Relaxed crystal structures

MgGa2GeSb4 (I-42m), relaxed in r2SCAN+rVV10:
{"group": "I-42m", "cell": {"a": 6.23, "c": 12.258}, "sites": [["Mg", "2a", 0, 0, 0], ["Ga", "4d", 0, 0.5, 0.25], ["Ge", "2b", 0, 0, 0.5], ["Sb", "8i", 0.2587, 0.2587, 0.1282]]}

InGa2AlSb4 (I-42m), relaxed in r2SCAN+rVV10:
{"group": "I-42m", "cell": {"a": 6.215, "c": 12.463}, "sites": [["Al", "2a", 0, 0, 0], ["Ga", "4d", 0, 0.5, 0.25], ["In", "2b", 0, 0, 0.5], ["Sb", "8i", 0.2399, 0.2399, 0.1297]]}

AgAuGa2Te4 (I-42m), relaxed in r2SCAN+rVV10:
{"group": "I-42m", "cell": {"a": 6.118, "c": 12.793}, "sites": [["Ag", "2a", 0, 0, 0], ["Ga", "4d", 0, 0.5, 0.25], ["Au", "2b", 0, 0, 0.5], ["Te", "8i", 0.252, 0.252, 0.129]]}

NaAgGa2Te4 (I-42m), relaxed in r2SCAN+rVV10:
{"group": "I-42m", "cell": {"a": 6.037, "c": 13.894}, "sites": [["Ag", "2a", 0, 0, 0], ["Ga", "4d", 0, 0.5, 0.25], ["Na", "2b", 0, 0, 0.5], ["Te", "8i", 0.241, 0.241, 0.1379]]}

Ag2GaAlTe4 (I-42m), relaxed in r2SCAN+rVV10:
{"group": "I-42m", "cell": {"a": 6.082, "c": 13.058}, "sites": [["Ga", "2a", 0, 0, 0], ["Ag", "4d", 0, 0.5, 0.25], ["Al", "2b", 0, 0, 0.5], ["Te", "8i", 0.2504, 0.2504, 0.1184]]}

LiAuGa2Te4 (I-42m), relaxed in r2SCAN+rVV10:
{"group": "I-42m", "cell": {"a": 6.026, "c": 12.843}, "sites": [["Li", "2a", 0, 0, 0], ["Ga", "4d", 0, 0.5, 0.25], ["Au", "2b", 0, 0, 0.5], ["Te", "8i", 0.246, 0.246, 0.128]]}

LiAgGa2Te4 (I-42m), relaxed in r2SCAN+rVV10:
{"group": "I-42m", "cell": {"a": 6.027, "c": 13.006}, "sites": [["Li", "2a", 0, 0, 0], ["Ga", "4d", 0, 0.5, 0.25], ["Ag", "2b", 0, 0, 0.5], ["Te", "8i", 0.2444, 0.2444, 0.1299]]}

LiAuGa2Te4 (I-4), relaxed in r2SCAN+rVV10:
{"group": "I-4", "cell": {"a": 6.251, "c": 12.005}, "sites": [["Li", "2a", 0, 0, 0], ["Au", "2c", 0, 0.5, 0.25], ["Ga", "2b", 0, 0, 0.5], ["Ga", "2d", 0, 0.5, 0.75], ["Te", "8g", 0.2382, 0.252, 0.6237]]}

LiAuGa2Te4 (P-4m2), relaxed in r2SCAN+rVV10:
{"group": "P-4m2", "cell": {"a": 4.297, "c": 12.765}, "sites": [["Li", "1a", 0, 0, 0], ["Au", "1d", 0, 0, 0.5], ["Ga", "2f", 0.5, 0.5, 0.25], ["Te", "2g", 0, 0.5, 0.1289], ["Te", "2g", 0, 0.5, 0.6273]]}
